Relaxed point defects in V2SiO4 (Fd-3m)

Each is one defect in a periodic cell, named by the atoms that it adds and removes. Nearby atoms may have rearranged, and its site needn't be the most stable one. Unless it was free, the lattice is the bulk crystal's, which may come from another functional.

One Si vacancy (O64Si15V32), relaxed in r2SCAN:
111
Lattice="-8.2006 -8.2006 0 -8.2006 8.2006 0 8.2006 0 -8.2195" pbc="T T T"
O 1.987 -4.012 -8.151
O -4.037 1.962 -8.151
O 0.083 -2.143 -8.144
O -2.133 0.092 -8.144
O 6.069 0.097 -8.136
O 4.16 1.969 -8.133
O 1.991 4.182 -8.133
O 0.081 6.053 -8.136
Si 1.041 -3.08 -7.172
Si -3.091 1.03 -7.172
Si 5.108 1.025 -7.179
Si 1.042 5.126 -7.179
O -6.29 1.867 -6.387
O -3.961 4.283 -6.387
O -2.165 -6.226 -6.222
V -2.081 -4.13 -6.169
O 0.06 -4 -6.244
O -6.201 -2.15 -6.224
O 1.986 -2.125 -6.234
V -4.06 -2.026 -6.169
V 4.127 -2.022 -6.17
V -6.177 -0.028 -6.17
V 2.009 -0.024 -6.169
O -4.036 0.074 -6.234
O 4.151 0.1 -6.224
O -2.11 1.95 -6.244
V 0.031 2.08 -6.169
O 0.115 4.176 -6.222
V -0.028 -6.091 -6.143
O -4.189 -4.177 -6.105
O -1.959 -1.98 -6.09
O -8.289 -0.074 -6.103
O -0.091 -0.07 -6.09
O 2.139 2.127 -6.105
V -2.022 4.04 -6.143
O -1.962 6.224 -6.103
Si -5.125 -5.125 -5.137
Si -9.226 -1.025 -5.145
Si -1.025 -1.025 -5.129
O -4.189 -6.073 -4.169
O -6.062 -4.177 -4.169
O -8.292 -1.98 -4.184
O -0.088 -1.977 -4.171
O -10.16 -0.07 -4.184
O -1.962 -0.074 -4.171
V -2.081 -6.12 -4.105
V -8.17 -4.13 -4.105
O -2.165 -4.025 -4.052
O -4.05 -2.15 -4.05
V -6.191 -2.026 -4.105
V 2.024 -2.022 -4.105
V -12.26 -0.024 -4.105
V -4.074 -0.028 -4.105
O 2 0.1 -4.05
O 0.115 1.974 -4.052
V -2.022 2.11 -4.132
V -8.228 4.04 -4.132
O -6.215 0.074 -4.04
O -8.14 1.95 -4.031
O -2.11 4.2 -4.031
O -4.036 6.076 -4.04
O -3.961 1.867 -3.887
O -6.29 4.283 -3.887
Si -3.092 -3.075 -3.095
Si -7.16 1.03 -3.102
Si 1.042 1.025 -3.095
Si -3.091 5.121 -3.102
O -6.21 -6.232 -2.141
O -4.041 -4.019 -2.141
O -10.334 -2.143 -2.13
O -2.131 -2.148 -2.139
V -8.173 -2.011 -2.054
V -10.278 -0.039 -2.054
O -8.118 0.092 -2.13
O 0.081 0.097 -2.139
O -6.214 1.962 -2.123
O -4.037 4.189 -2.123
V -4.088 -6.112 -2.038
O -8.275 -4.179 -1.979
V -6.163 -4.139 -2.038
O -6.064 -1.987 -1.977
V 0.021 -2.004 -2.049
O -12.387 -0.063 -1.977
O -4.178 -0.072 -1.97
V -2.071 -0.046 -2.049
O -10.176 2.129 -1.979
V -4.111 2.089 -2.041
O -1.982 2.116 -1.974
O -8.269 4.034 -1.974
V -6.14 4.062 -2.041
O -6.072 6.222 -1.97
Si -9.226 -5.134 -1.027
Si -13.327 -1.025 -1.027
Si -5.124 -1.025 -1.027
Si -9.226 3.084 -1.027
O -8.269 -6.084 -0.081
O -10.176 -4.179 -0.076
O -12.387 -1.987 -0.078
O -4.178 -1.979 -0.085
O -14.273 -0.072 -0.085
O -6.064 -0.063 -0.078
O -8.275 2.129 -0.076
O -10.182 4.034 -0.081
V -6.14 -6.112 -0.014
V -10.278 -2.011 -0.001
V -2.071 -2.004 -0.006
V -8.173 -0.039 -0.001
V -6.163 2.089 -0.017
V -12.312 4.062 -0.014
V -4.088 4.062 -0.017
V -8.179 8.155 -0.006
